Relaxed point defects in La2Se3O9 (Pnma)

Each is one defect in a periodic cell, named by the atoms that it adds and removes. Nearby atoms may have rearranged, and its site needn't be the most stable one. Unless it was free, the lattice is the bulk crystal's, which may come from another functional.

One O vacancy (La16O71Se24, charge +2), loosely relaxed in r2SCAN:
111
Lattice="-8.4763 0 7.1 -8.4763 0 -7.1 0 -14.3273 0" pbc="T T T"
Se -8.869 -10.847 -6.342
O -9.071 -0.642 -6.129
O -9.137 -6.62 -6.039
O -8.963 -9.434 -5.396
O -9.017 -12.177 -5.243
La -11.077 -8.068 -4.858
Se -8.907 -5.389 -4.839
Se -8.946 -1.673 -4.768
O -7.402 -1.153 -4.324
O -7.523 -6.107 -4.174
O -11.469 -10.725 -4.109
O -10.206 -5.76 -3.799
O -9.951 -0.796 -3.685
O -6.482 -13.066 -3.346
O -6.823 -8.602 -3.325
O -5.528 -3.587 -3.127
O -9.516 -8.24 -2.969
Se -12.359 -3.568 -2.958
Se -3.829 -3.652 -2.901
O -11.744 -13.484 -2.529
O -3.66 -7.794 -2.503
O -12.127 -7.712 -2.511
O -3.728 -13.876 -2.401
La -5.913 -1.142 -2.419
Se -8.144 -8.958 -2.297
La -5.959 -6.308 -2.281
Se -7.003 -12.272 -1.967
O -12.193 -2.159 -1.981
O -3.785 -5.005 -1.873
O -12.241 -4.881 -1.877
O -3.736 -2.305 -1.831
O -8.025 -4.922 -1.713
O -8.014 -2.207 -1.749
Se -3.758 -12.406 -1.552
Se -3.898 -8.979 -1.27
Se -12.348 -8.935 -1.302
La -10.2 -6.263 -1.312
La -1.702 -6.319 -1.293
La -1.683 -1.029 -1.27
O -7.841 -13.512 -1.182
Se -12.234 -12.506 -1.198
La -10.2 -0.957 -1.221
O -7.905 -7.732 -1.095
O -5.481 -12.585 -0.914
O -13.603 -13.409 -0.768
O -13.749 -8.245 -0.653
Se -8.123 -3.568 -0.687
O -5.291 -8.268 -0.627
O -1.354 -3.551 -0.474
O -9.811 -3.52 -0.484
O -11.05 -8.542 -0.259
O -10.981 -13.024 -0.153
O -2.83 -12.773 -0.222
O -2.598 -8.584 -0.235
O -5.83 -1.025 0.112
O -14.448 -5.773 0.229
O -5.969 -5.745 0.205
O -14.375 -1.476 0.176
O -7.345 -10.963 0.3
O -15.654 -10.93 0.57
O -11.764 -6.08 0.6
O -3.284 -6.086 0.595
O -11.686 -1.239 0.631
Se -9.01 -10.81 0.687
O -3.209 -1.043 0.698
O -9.106 -0.548 1.043
O -9.142 -6.588 1.052
La -15.225 -13.469 1.2
Se -4.663 -5.347 1.238
Se -13.118 -1.892 1.247
Se -4.693 -1.669 1.222
La -15.31 -8.059 1.271
La -6.858 -7.99 1.28
Se -13.153 -5.394 1.279
La -6.919 -13.363 1.365
O -8.929 -9.404 1.65
O -13.173 -12.124 1.668
O -13.217 -9.392 1.746
O -9.047 -12.097 1.829
O -4.833 -9.367 1.843
O -4.897 -12.072 1.906
La -2.694 -13.284 2.22
La -11.055 -8.076 2.243
Se -8.908 -1.827 2.215
La -11.056 -13.482 2.263
Se -8.942 -5.37 2.27
O -13.307 -0.641 2.435
O -13.372 -6.634 2.472
O -4.902 -6.533 2.476
O -4.893 -0.521 2.501
Se -13.119 -10.773 2.732
O -7.474 -1.189 2.84
Se -4.7 -10.689 2.908
O -7.534 -6.046 2.92
O -11.436 -10.779 2.984
O -10.22 -5.799 3.318
O -10.147 -1.403 3.306
O -6.93 -13.006 3.783
O -6.807 -8.517 3.767
O -5.579 -3.537 4.002
O -9.493 -8.285 4.152
O -9.615 -13.231 4.312
Se -8.086 -8.959 4.807
La -5.95 -6.245 4.825
La -5.988 -1.001 4.803
Se -8.16 -12.544 4.868
O -8.031 -4.96 5.439
O -8.003 -2.263 5.383
O -7.896 -7.756 6.036
O -7.881 -13.754 6.069
Se -8.134 -3.599 6.463

One O vacancy (La16O71Se24, charge +1, atomic moments summing to 0.7 μB), loosely relaxed in r2SCAN:
111
Lattice="-8.4763 0 7.1 -8.4763 0 -7.1 0 -14.3273 0" pbc="T T T"
Se -8.878 -10.817 -6.383
O -9.099 -0.618 -6.109
O -9.121 -6.583 -6.049
O -8.926 -9.415 -5.409
O -9.003 -12.146 -5.278
La -11.041 -8.058 -4.867
Se -8.9 -5.357 -4.844
Se -8.891 -1.653 -4.756
O -7.505 -6.055 -4.187
O -7.437 -0.97 -4.237
O -11.403 -10.748 -4.112
O -10.193 -5.752 -3.801
O -10.024 -0.925 -3.693
O -6.687 -12.822 -3.358
O -6.788 -8.544 -3.335
O -5.59 -3.537 -3.082
O -9.477 -8.247 -2.96
Se -12.378 -3.58 -2.946
Se -3.894 -3.578 -2.91
O -11.714 -13.513 -2.551
O -3.675 -13.743 -2.514
O -12.103 -7.72 -2.509
O -3.626 -7.744 -2.501
Se -8.078 -12.523 -2.446
Se -8.086 -8.952 -2.303
La -5.937 -6.267 -2.273
La -5.92 -0.935 -2.283
O -12.244 -2.182 -1.951
O -12.238 -4.899 -1.873
O -3.789 -4.937 -1.879
O -3.766 -2.221 -1.863
O -8.01 -2.229 -1.756
O -8.024 -4.942 -1.713
O -8.047 -13.753 -1.254
Se -3.93 -12.533 -1.312
Se -3.849 -8.963 -1.291
Se -12.337 -8.944 -1.306
La -10.182 -6.267 -1.307
La -1.707 -6.264 -1.307
La -1.72 -0.941 -1.291
Se -12.196 -12.508 -1.239
La -10.217 -1.016 -1.189
O -7.872 -7.75 -1.079
O -13.566 -13.385 -0.767
Se -8.103 -3.577 -0.692
O -5.304 -13.273 -0.644
O -5.24 -8.262 -0.631
O -13.73 -8.249 -0.644
O -1.378 -3.566 -0.498
O -9.8 -3.542 -0.482
O -2.626 -12.904 -0.272
O -11.039 -8.567 -0.261
O -10.952 -12.986 -0.172
O -2.551 -8.573 -0.247
O -14.427 -5.75 0.221
O -5.966 -5.769 0.215
O -14.42 -1.407 0.222
O -5.982 -1.379 0.234
O -7.187 -10.81 0.445
O -15.666 -10.9 0.494
Se -8.878 -10.764 0.646
O -11.749 -6.095 0.591
O -3.281 -6.097 0.589
O -11.731 -1.203 0.661
O -3.288 -1.093 0.65
O -9.122 -6.588 1.038
O -9.114 -0.579 1.056
La -15.21 -13.399 1.184
Se -4.661 -5.367 1.243
La -6.85 -13.389 1.28
La -6.818 -8.051 1.275
La -15.281 -8.029 1.275
Se -13.124 -5.373 1.26
Se -13.166 -1.817 1.308
Se -4.706 -1.765 1.297
O -13.179 -12.087 1.739
O -8.987 -12.093 1.731
O -8.965 -9.387 1.658
O -4.806 -12.063 1.83
O -13.214 -9.377 1.814
O -4.759 -9.359 1.861
La -2.676 -13.368 2.15
La -11.044 -8.083 2.246
La -11.04 -13.422 2.284
Se -8.91 -5.378 2.258
Se -8.903 -1.814 2.261
O -13.355 -6.585 2.475
O -4.882 -6.556 2.48
O -13.343 -0.55 2.473
O -4.913 -0.522 2.494
Se -13.103 -10.751 2.824
Se -4.631 -10.719 2.885
O -7.524 -6.084 2.925
O -7.508 -1.122 2.913
O -11.415 -10.754 3.047
O -10.205 -5.784 3.296
O -10.188 -1.419 3.31
O -6.815 -12.956 3.751
O -6.797 -8.555 3.777
O -5.599 -3.578 4.013
O -9.484 -13.291 4.19
O -9.481 -8.272 4.159
Se -8.096 -12.538 4.8
Se -8.085 -8.955 4.825
La -5.947 -6.242 4.823
La -5.989 -0.964 4.815
O -8.019 -4.931 5.418
O -8.022 -2.227 5.403
O -7.828 -13.721 6.036
O -7.87 -7.729 6.03
Se -8.159 -3.579 6.455

One La vacancy (La15O72Se24, charge -3), loosely relaxed in r2SCAN:
111
Lattice="-8.4763 0 7.1 -8.4763 0 -7.1 0 -14.3273 0" pbc="T T T"
Se -8.876 -10.64 -6.429
O -9.167 -0.595 -6.084
O -9.117 -6.461 -6.047
O -9.073 -9.23 -5.414
O -9.087 -11.882 -5.33
La -10.894 -13.444 -4.912
Se -8.873 -1.824 -4.923
La -11.073 -8.063 -4.795
Se -8.884 -5.328 -4.77
O -7.521 -6.092 -4.129
O -7.522 -1.287 -4.108
O -11.434 -10.522 -3.896
O -10.195 -1.497 -3.854
O -10.194 -5.753 -3.756
O -6.791 -8.561 -3.262
O -6.611 -12.996 -3.178
O -5.587 -3.672 -3.068
O -9.322 -13.387 -3.026
Se -12.357 -3.624 -2.96
O -9.475 -8.211 -2.887
Se -3.889 -3.61 -2.91
O -11.995 -13.733 -2.618
O -3.645 -13.843 -2.516
O -12.107 -7.732 -2.475
O -3.651 -7.657 -2.413
La -5.931 -0.924 -2.411
Se -7.991 -12.578 -2.328
Se -8.103 -8.956 -2.242
La -5.928 -6.245 -2.237
La -14.381 -0.861 -2.14
O -12.199 -2.245 -1.982
O -12.212 -4.941 -1.861
O -3.765 -2.266 -1.878
O -3.748 -4.952 -1.848
O -7.977 -4.967 -1.67
O -8.024 -2.275 -1.62
Se -3.811 -12.574 -1.35
La -10.112 -0.898 -1.405
Se -12.262 -12.596 -1.323
La -1.653 -0.926 -1.309
Se -12.355 -8.924 -1.242
Se -3.883 -8.91 -1.24
La -10.179 -6.235 -1.247
La -1.707 -6.225 -1.249
O -7.877 -13.719 -1.01
O -7.88 -7.767 -1.003
O -13.617 -13.336 -0.696
O -5.165 -13.216 -0.576
O -13.724 -8.155 -0.617
O -5.266 -8.186 -0.566
Se -8.109 -3.631 -0.597
O -1.356 -3.636 -0.503
O -9.799 -3.721 -0.396
O -10.919 -13.048 -0.342
O -2.482 -12.938 -0.337
O -11.048 -8.523 -0.217
O -2.578 -8.526 -0.207
O -14.268 -1.752 0.141
O -5.954 -1.393 0.2
O -14.448 -5.72 0.269
O -5.987 -5.724 0.271
O -7.175 -10.719 0.486
O -15.676 -10.418 0.489
O -11.65 -1.159 0.495
O -3.273 -1.073 0.549
Se -8.882 -10.758 0.631
O -11.772 -6.051 0.642
O -3.302 -6.052 0.645
O -9.134 -6.584 1.087
O -9.018 -0.65 1.069
Se -12.976 -1.997 1.186
Se -4.653 -1.753 1.248
La -6.762 -13.395 1.266
La -15.321 -8.101 1.298
La -6.844 -8.099 1.316
Se -13.157 -5.363 1.325
Se -4.685 -5.346 1.307
O -9.013 -12.128 1.623
O -9.018 -9.418 1.702
O -12.56 -11.908 1.791
O -13.215 -9.334 1.772
O -4.603 -12.047 1.88
O -4.792 -9.359 1.867
La -11.063 -13.665 2.142
La -11.092 -8.062 2.32
Se -8.902 -5.368 2.293
Se -8.743 -1.847 2.282
O -4.86 -0.524 2.438
O -13.366 -6.59 2.528
O -4.906 -6.557 2.521
O -13.143 -0.918 2.515
Se -13.044 -10.685 2.836
Se -4.625 -10.705 2.933
O -7.525 -6.092 2.957
O -7.415 -1.078 2.977
O -10.204 -5.723 3.336
O -10.072 -1.544 3.314
O -11.519 -10.215 3.462
O -6.862 -12.793 3.67
O -6.799 -8.556 3.822
O -9.579 -13.176 4.046
O -5.579 -3.674 4.004
O -9.461 -8.16 4.171
Se -8.157 -12.582 4.774
Se -8.113 -8.922 4.854
La -5.929 -6.225 4.86
O -7.983 -4.968 5.431
O -7.97 -2.287 5.447
O -7.911 -13.948 5.76
O -7.877 -7.709 6.06
Se -8.126 -3.621 6.486

One La vacancy (La15O72Se24, charge -2, atomic moments summing to 0.9 μB), loosely relaxed in r2SCAN:
111
Lattice="-8.4763 0 7.1 -8.4763 0 -7.1 0 -14.3273 0" pbc="T T T"
Se -8.856 -10.658 -6.405
O -9.146 -0.587 -6.092
O -9.124 -6.461 -6.039
O -9.075 -9.243 -5.403
O -9.076 -11.898 -5.298
La -10.945 -13.391 -4.923
Se -8.831 -1.77 -4.912
La -11.083 -8.066 -4.794
Se -8.896 -5.332 -4.76
O -7.534 -6.104 -4.12
O -7.49 -1.195 -4.115
O -11.452 -10.59 -3.901
O -10.177 -1.533 -3.87
O -10.207 -5.759 -3.751
O -6.629 -13.066 -3.257
O -6.793 -8.553 -3.256
O -9.325 -13.484 -3.066
O -5.573 -3.631 -3.049
O -9.478 -8.197 -2.885
Se -12.357 -3.616 -2.946
Se -3.873 -3.609 -2.899
O -12.017 -13.721 -2.614
O -3.621 -13.814 -2.528
O -12.118 -7.755 -2.475
Se -8 -12.638 -2.398
O -3.666 -7.666 -2.41
La -5.872 -0.945 -2.332
Se -8.111 -8.957 -2.244
La -5.934 -6.247 -2.228
O -12.234 -4.943 -1.86
O -3.726 -2.265 -1.861
O -12.181 -2.245 -1.949
O -3.755 -4.949 -1.84
O -8 -4.972 -1.655
O -7.964 -2.277 -1.662
Se -3.803 -12.549 -1.356
La -10.092 -0.959 -1.386
Se -12.277 -12.654 -1.271
La -1.634 -0.924 -1.322
Se -12.371 -8.926 -1.224
Se -3.899 -8.915 -1.232
La -10.194 -6.246 -1.25
La -1.716 -6.234 -1.242
O -7.858 -13.731 -1.049
O -7.89 -7.776 -0.998
O -13.59 -13.462 -0.628
O -5.17 -13.209 -0.61
O -5.272 -8.173 -0.555
O -13.73 -8.126 -0.609
Se -8.102 -3.615 -0.612
O -1.339 -3.598 -0.484
O -9.799 -3.623 -0.446
O -10.898 -13.102 -0.347
O -2.481 -12.912 -0.335
O -11.058 -8.52 -0.21
O -2.591 -8.53 -0.202
O -14.309 -1.708 0.183
O -5.933 -1.386 0.208
O -14.452 -5.687 0.273
O -5.99 -5.709 0.273
O -7.189 -10.737 0.468
O -15.657 -10.446 0.539
O -11.678 -1.124 0.505
Se -8.893 -10.761 0.633
O -11.771 -6.031 0.646
O -3.262 -1.019 0.551
O -3.305 -6.044 0.652
O -9.034 -0.666 1.036
O -9.147 -6.587 1.087
Se -13 -1.944 1.194
Se -4.622 -1.741 1.248
La -6.766 -13.384 1.257
La -15.331 -8.09 1.301
La -6.851 -8.085 1.32
Se -13.158 -5.34 1.322
Se -4.69 -5.338 1.315
O -9.009 -12.139 1.627
O -12.531 -11.887 1.68
O -9.017 -9.429 1.71
O -4.643 -12.048 1.846
O -13.222 -9.314 1.759
O -4.793 -9.364 1.875
La -11.022 -13.622 2.17
La -11.098 -8.068 2.33
Se -8.92 -5.37 2.297
Se -8.753 -1.851 2.262
O -4.853 -0.526 2.448
O -13.372 -6.56 2.529
O -4.915 -6.555 2.526
O -13.139 -0.919 2.546
Se -13.053 -10.704 2.768
Se -4.648 -10.72 2.927
O -7.427 -1.062 2.941
O -7.535 -6.083 2.953
O -10.215 -5.743 3.343
O -10.075 -1.528 3.297
O -11.547 -10.253 3.45
O -6.826 -12.808 3.685
O -6.808 -8.55 3.828
O -5.579 -3.616 4.02
O -9.545 -13.164 4.067
O -9.469 -8.171 4.182
Se -8.116 -12.591 4.798
Se -8.118 -8.932 4.86
La -5.945 -6.235 4.86
La -5.909 -0.899 4.891
O -8.003 -4.975 5.433
O -7.96 -2.297 5.412
O -7.882 -13.97 5.769
O -7.889 -7.717 6.068
Se -8.114 -3.618 6.475

One Se vacancy (La16O72Se23, charge -4), loosely relaxed in r2SCAN:
111
Lattice="-8.4763 0 7.1 -8.4763 0 -7.1 0 -14.3273 0" pbc="T T T"
Se -8.813 -10.653 -6.525
O -9.118 -6.526 -6.072
O -9.09 -0.589 -6.056
La -6.788 -13.422 -5.521
O -8.908 -11.99 -5.505
O -9.001 -9.312 -5.451
Se -8.886 -1.843 -4.877
La -10.975 -13.385 -4.761
La -11.054 -8.106 -4.816
Se -8.885 -5.383 -4.798
O -7.521 -6.164 -4.176
O -7.528 -1.157 -4.129
O -11.436 -10.537 -3.949
O -10.203 -1.571 -3.854
O -10.185 -5.815 -3.781
O -6.262 -13.049 -3.52
O -6.776 -8.593 -3.306
O -5.585 -3.847 -3.151
O -9.664 -13.319 -3.117
O -9.455 -8.302 -2.934
Se -12.346 -3.62 -2.91
Se -3.921 -3.6 -2.898
O -3.541 -13.807 -2.476
O -12.314 -13.576 -2.473
O -12.084 -7.727 -2.494
O -3.616 -7.736 -2.481
Se -8.076 -9.043 -2.294
La -5.913 -6.245 -2.276
La -6.063 -0.52 -2.223
O -3.893 -2.263 -1.867
O -12.325 -2.243 -1.942
O -3.725 -4.955 -1.824
O -12.183 -4.949 -1.813
O -7.961 -5.022 -1.736
O -8.176 -2.341 -1.673
La -9.803 -0.383 -1.466
Se -3.719 -12.516 -1.331
Se -12.326 -8.942 -1.287
Se -3.857 -8.95 -1.272
La -10.137 -6.27 -1.253
La -1.702 -6.222 -1.274
La -1.713 -0.907 -1.275
Se -12.495 -12.451 -1.192
O -7.875 -7.862 -1.038
O -7.703 -13.905 -0.839
O -13.698 -8.2 -0.632
O -5.227 -8.211 -0.613
Se -8.109 -3.672 -0.648
O -13.798 -13.268 -0.483
O -5.055 -13.156 -0.536
O -1.343 -3.673 -0.453
O -2.387 -12.856 -0.326
O -9.747 -3.969 -0.28
O -11.109 -12.77 -0.245
O -11.032 -8.575 -0.239
O -2.554 -8.566 -0.238
O -14.326 -1.558 0.174
O -14.414 -5.754 0.256
O -5.971 -5.789 0.257
O -5.927 -1.402 0.317
O -15.595 -10.51 0.421
O -7.157 -10.648 0.531
O -11.628 -1.036 0.458
Se -8.861 -10.715 0.592
O -11.749 -6.141 0.634
O -3.288 -6.111 0.629
O -3.246 -1.092 0.583
La -6.838 -13.421 1.146
O -9.102 -6.634 1.085
Se -12.95 -1.839 1.145
La -15.275 -8.077 1.278
La -6.832 -8.113 1.282
Se -13.107 -5.38 1.293
Se -4.668 -5.378 1.282
Se -4.611 -1.782 1.313
O -9.122 -0.464 1.262
O -9.037 -12.057 1.611
O -13 -11.945 1.71
O -9.035 -9.379 1.669
O -4.68 -12.011 1.879
O -13.222 -9.308 1.852
O -4.78 -9.328 1.855
La -11.086 -13.506 2.199
La -11.055 -8.107 2.287
Se -8.881 -5.401 2.278
Se -8.852 -1.79 2.315
O -13.217 -0.675 2.388
O -13.352 -6.587 2.506
O -4.88 -6.572 2.511
O -4.813 -0.587 2.537
Se -13.105 -10.707 2.865
Se -4.646 -10.686 2.919
O -7.519 -6.14 2.96
O -7.457 -1.169 3.031
O -11.438 -10.531 3.219
O -10.191 -5.777 3.311
O -10.156 -1.545 3.397
O -6.825 -12.836 3.767
O -6.78 -8.573 3.796
O -5.563 -3.807 3.966
O -9.505 -13.238 4.05
O -9.457 -8.235 4.178
Se -8.148 -12.559 4.8
Se -8.074 -8.948 4.841
La -5.896 -6.21 4.835
La -5.896 -0.818 4.89
O -7.984 -4.957 5.416
O -8.005 -2.26 5.485
O -7.929 -13.834 5.932
O -7.853 -7.727 6.043
Se -8.117 -3.619 6.492

One Se vacancy (La16O72Se23, charge -3, atomic moments summing to 0.8 μB), loosely relaxed in r2SCAN:
111
Lattice="-8.4763 0 7.1 -8.4763 0 -7.1 0 -14.3273 0" pbc="T T T"
Se -8.802 -10.663 -6.538
O -9.113 -6.538 -6.078
O -9.065 -0.598 -6.045
La -6.851 -13.493 -5.655
O -8.863 -12.026 -5.531
O -8.986 -9.34 -5.448
La -11.038 -8.099 -4.828
Se -8.881 -5.381 -4.817
Se -8.878 -1.831 -4.835
La -10.964 -13.363 -4.731
O -7.513 -6.147 -4.184
O -7.53 -1.093 -4.099
O -11.428 -10.594 -4.001
O -10.181 -5.802 -3.795
O -10.201 -1.559 -3.83
O -6.365 -12.925 -3.38
O -6.782 -8.587 -3.331
O -9.64 -13.289 -3.092
O -5.588 -3.771 -3.106
O -9.459 -8.295 -2.942
Se -12.346 -3.597 -2.882
Se -3.909 -3.607 -2.899
O -3.574 -13.795 -2.495
O -3.608 -7.764 -2.511
O -12.08 -7.712 -2.503
O -12.307 -13.595 -2.437
Se -8.076 -9.032 -2.305
La -5.918 -6.259 -2.286
La -6.038 -0.729 -2.157
O -3.831 -2.272 -1.855
O -12.337 -2.226 -1.9
O -3.728 -4.968 -1.843
O -12.194 -4.934 -1.796
O -7.955 -5.017 -1.738
O -8.12 -2.343 -1.673
La -9.805 -0.384 -1.475
Se -3.768 -12.558 -1.295
Se -3.833 -8.967 -1.288
Se -12.317 -8.927 -1.296
La -10.139 -6.255 -1.268
La -1.686 -6.232 -1.292
La -1.705 -0.927 -1.277
Se -12.507 -12.435 -1.193
O -7.86 -7.842 -1.059
O -7.647 -13.987 -0.9
O -13.68 -8.181 -0.626
O -5.216 -8.249 -0.638
Se -8.11 -3.681 -0.641
O -5.044 -13.309 -0.498
O -13.828 -13.226 -0.476
O -1.335 -3.631 -0.454
O -2.406 -12.889 -0.323
O -11.017 -8.563 -0.251
O -2.535 -8.558 -0.253
O -9.758 -3.936 -0.322
O -11.147 -12.731 -0.204
O -5.951 -5.799 0.237
O -14.393 -1.471 0.227
O -14.411 -5.736 0.251
O -5.894 -1.514 0.324
O -15.594 -10.511 0.37
O -7.143 -10.667 0.498
O -11.702 -0.96 0.515
Se -8.845 -10.715 0.576
O -11.743 -6.139 0.629
O -3.273 -6.116 0.611
O -3.219 -1.119 0.604
O -9.098 -6.621 1.07
La -6.834 -13.447 1.153
Se -13.011 -1.769 1.202
O -9.143 -0.468 1.216
La -15.275 -8.074 1.263
La -6.819 -8.098 1.266
Se -13.098 -5.371 1.285
Se -4.65 -5.377 1.264
Se -4.57 -1.809 1.354
O -9.013 -12.071 1.589
O -9.01 -9.381 1.659
O -13.217 -9.37 1.837
O -4.764 -9.323 1.846
O -13.204 -12.06 1.913
O -4.718 -12.017 1.857
La -11.083 -13.448 2.233
La -11.04 -8.102 2.259
Se -8.878 -5.392 2.268
Se -8.869 -1.777 2.294
O -13.301 -0.595 2.439
O -13.35 -6.578 2.5
O -4.868 -6.56 2.5
O -4.819 -0.566 2.523
Se -13.113 -10.697 2.935
Se -4.648 -10.69 2.898
O -7.513 -6.123 2.948
O -7.473 -1.141 3
O -11.415 -10.644 3.118
O -10.191 -5.771 3.297
O -10.174 -1.508 3.37
O -6.817 -12.854 3.797
O -6.765 -8.555 3.785
O -5.562 -3.77 3.983
O -9.49 -13.246 4.084
O -9.446 -8.222 4.155
Se -8.135 -12.556 4.828
Se -8.063 -8.935 4.825
La -5.898 -6.198 4.825
La -5.907 -0.839 4.871
O -7.992 -4.944 5.412
O -7.993 -2.25 5.453
O -7.912 -13.821 5.987
O -7.846 -7.714 6.028
Se -8.111 -3.6 6.477

One interstitial O atom (La16O73Se24, charge -2), loosely relaxed in r2SCAN:
113
Lattice="-8.4763 0 7.1 -8.4763 0 -7.1 0 -14.3273 0" pbc="T T T"
Se -8.884 -10.787 -6.445
O -9.06 -0.558 -6.058
O -9.095 -6.57 -6.006
O -9.01 -9.39 -5.467
O -9.047 -12.121 -5.395
Se -8.877 -1.813 -4.88
Se -8.91 -5.371 -4.777
La -11.036 -13.428 -4.743
La -11.03 -8.189 -4.632
O -7.328 -5.826 -4.37
O -7.35 -1.295 -4.369
Se -5.247 -10.709 -4.329
O -11.514 -10.733 -3.939
O -9.995 -1.253 -3.717
O -9.935 -6.07 -3.608
O -6.946 -13.057 -3.462
O -6.981 -8.4 -3.457
O -5.5 -3.506 -3.076
Se -12.336 -3.57 -2.955
Se -3.809 -3.544 -3.014
O -9.588 -12.988 -2.751
O -9.589 -8.721 -2.675
O -12.166 -13.747 -2.524
O -3.598 -13.726 -2.438
O -12.153 -7.786 -2.448
La -5.894 -6.282 -2.358
La -5.885 -0.895 -2.385
O -3.554 -7.736 -2.348
Se -8.039 -12.558 -2.24
Se -7.999 -8.962 -2.185
O -12.201 -4.963 -1.978
O -3.649 -4.94 -2.045
O -3.605 -2.197 -1.987
O -12.166 -2.22 -1.926
O -7.857 -4.925 -1.759
O -7.874 -2.237 -1.789
Se -12.332 -12.533 -1.299
La -1.678 -0.868 -1.261
O -7.811 -13.91 -1.193
Se -3.784 -12.478 -1.243
Se -12.36 -8.919 -1.159
O -7.853 -7.566 -1.181
La -1.731 -6.19 -1.153
La -10.128 -0.98 -1.204
Se -3.779 -8.962 -1.142
La -10.184 -6.139 -1.102
O -13.97 -8.472 -0.856
O -13.877 -13.025 -0.813
O -5.368 -12.897 -0.823
O -5.407 -8.601 -0.841
O -9.748 -3.586 -0.703
Se -8.039 -3.572 -0.745
O -1.222 -3.594 -0.506
O -11.267 -13.202 -0.168
O -2.732 -13.188 -0.076
O -11.428 -8.096 -0.006
O -2.833 -8.138 0.048
O -5.655 -5.984 0.07
O -14.244 -5.904 0.093
O -14.256 -1.294 0.088
O -5.668 -1.269 0.052
O -15.671 -10.836 0.53
O -11.59 -1.468 0.725
O -3.044 -1.483 0.728
Se -9.002 -10.792 0.843
O -11.636 -5.41 0.785
O -3.099 -5.441 0.791
O -8.949 -6.188 0.93
O -8.889 -1.045 0.854
La -15.263 -13.473 1.181
La -6.806 -13.424 1.2
La -6.844 -8.114 1.216
La -15.295 -7.984 1.178
Se -4.6 -1.869 1.239
O -8.943 -12.64 1.283
O -7.312 -10.773 1.317
O -8.992 -8.956 1.267
Se -13.202 -5.315 1.344
Se -4.688 -5.325 1.317
Se -13.126 -1.829 1.272
O -13.367 -9.422 1.687
O -4.709 -12.138 1.827
O -4.745 -9.417 1.806
O -13.286 -12.098 1.856
O -10.415 -10.817 1.898
La -11.004 -13.149 2.336
Se -8.815 -1.868 2.338
O -13.274 -6.702 2.395
O -4.716 -6.655 2.434
Se -8.871 -5.392 2.431
O -4.738 -0.609 2.422
O -13.293 -0.511 2.392
La -11.033 -8.536 2.48
O -7.265 -5.874 2.737
O -7.285 -1.258 2.749
Se -4.721 -10.769 2.847
O -9.906 -0.977 3.311
O -9.834 -6.402 3.418
O -6.898 -13.067 3.69
O -6.965 -8.41 3.692
O -12.362 -10.551 3.766
O -5.555 -3.538 4.044
O -9.553 -12.738 4.338
O -9.531 -9.071 4.39
La -5.922 -6.284 4.727
La -5.898 -0.909 4.73
Se -7.977 -12.455 4.86
Se -7.944 -9.069 4.931
O -7.972 -4.934 5.279
O -7.985 -2.206 5.293
O -7.911 -13.792 5.976
O -8.004 -7.663 5.968
Se -8.026 -3.576 6.319

One interstitial O atom (La16O73Se24, charge -1, atomic moments summing to 0.8 μB), loosely relaxed in r2SCAN:
113
Lattice="-8.4763 0 7.1 -8.4763 0 -7.1 0 -14.3273 0" pbc="T T T"
Se -8.883 -10.795 -6.455
O -9.055 -0.557 -6.061
O -9.098 -6.549 -5.999
O -9.002 -9.393 -5.483
O -9.048 -12.119 -5.392
Se -8.873 -1.814 -4.882
La -11.026 -13.429 -4.761
Se -8.904 -5.372 -4.75
La -11.016 -8.206 -4.609
O -7.32 -5.84 -4.362
O -7.36 -1.279 -4.356
Se -5.245 -10.702 -4.333
O -11.51 -10.741 -3.954
O -10.013 -1.268 -3.733
O -9.928 -6.092 -3.593
O -6.934 -13.038 -3.461
O -6.97 -8.416 -3.452
O -5.52 -3.494 -3.085
Se -3.827 -3.536 -3.022
Se -12.325 -3.569 -2.941
O -9.58 -13.014 -2.755
O -9.575 -8.741 -2.656
O -12.171 -13.756 -2.535
O -3.58 -13.74 -2.477
O -12.148 -7.782 -2.432
La -5.898 -6.286 -2.36
La -5.889 -0.911 -2.389
O -3.535 -7.73 -2.323
Se -8.036 -12.569 -2.239
Se -7.983 -8.961 -2.169
O -3.664 -4.942 -2.069
O -12.193 -4.968 -1.973
O -3.623 -2.207 -1.972
O -12.154 -2.226 -1.9
O -7.882 -4.923 -1.761
O -7.898 -2.231 -1.774
Se -12.349 -12.524 -1.33
Se -3.762 -12.497 -1.28
La -1.664 -0.91 -1.26
O -7.785 -13.92 -1.196
O -7.836 -7.554 -1.178
La -10.121 -0.957 -1.234
Se -3.767 -8.952 -1.111
Se -12.391 -8.909 -1.145
La -1.738 -6.152 -1.127
La -10.187 -6.149 -1.091
O -14.002 -8.447 -0.868
O -13.883 -13.018 -0.812
O -5.329 -12.953 -0.816
O -5.4 -8.594 -0.819
Se -8.028 -3.575 -0.735
O -9.732 -3.579 -0.618
O -1.212 -3.579 -0.484
O -11.265 -13.156 -0.195
O -2.684 -13.173 -0.123
O -11.469 -8.089 0.022
O -2.836 -8.111 0.074
O -5.667 -5.967 0.075
O -14.243 -5.898 0.104
O -14.258 -1.282 0.087
O -5.688 -1.305 0.064
O -15.67 -10.861 0.51
O -3.052 -1.451 0.722
O -11.588 -1.361 0.728
O -11.632 -5.405 0.799
O -3.12 -5.373 0.79
O -8.95 -0.866 0.91
O -8.964 -6.288 0.964
O -8.931 -12.579 1.114
Se -8.95 -10.776 1.079
O -9.026 -8.98 1.13
La -15.275 -13.457 1.177
La -6.743 -13.498 1.186
La -15.32 -7.987 1.169
La -6.789 -8.034 1.218
Se -4.59 -1.882 1.24
Se -13.115 -1.817 1.25
Se -4.701 -5.304 1.33
Se -13.2 -5.322 1.357
O -7.314 -10.742 1.585
O -13.378 -9.445 1.642
O -4.707 -12.14 1.804
O -4.745 -9.418 1.802
O -13.232 -12.115 1.911
O -10.397 -10.834 1.996
La -11.033 -13.293 2.277
Se -8.84 -1.867 2.289
O -13.265 -6.724 2.398
O -4.721 -6.666 2.417
Se -8.888 -5.414 2.424
O -4.757 -0.611 2.41
O -13.303 -0.528 2.399
La -11.119 -8.479 2.505
O -7.271 -5.857 2.736
O -7.299 -1.311 2.73
Se -4.717 -10.776 2.839
O -9.929 -1.064 3.339
O -9.84 -6.401 3.445
O -6.876 -13.113 3.653
O -6.95 -8.376 3.667
O -12.386 -10.438 3.775
O -5.545 -3.531 4.062
O -9.517 -12.765 4.183
O -9.488 -9.144 4.252
La -5.928 -6.27 4.737
La -5.9 -0.926 4.72
Se -7.978 -12.473 4.793
Se -7.939 -9.072 4.883
O -7.973 -4.931 5.299
O -7.965 -2.211 5.315
O -7.938 -13.781 5.942
O -8.06 -7.68 5.935
Se -8.012 -3.578 6.343
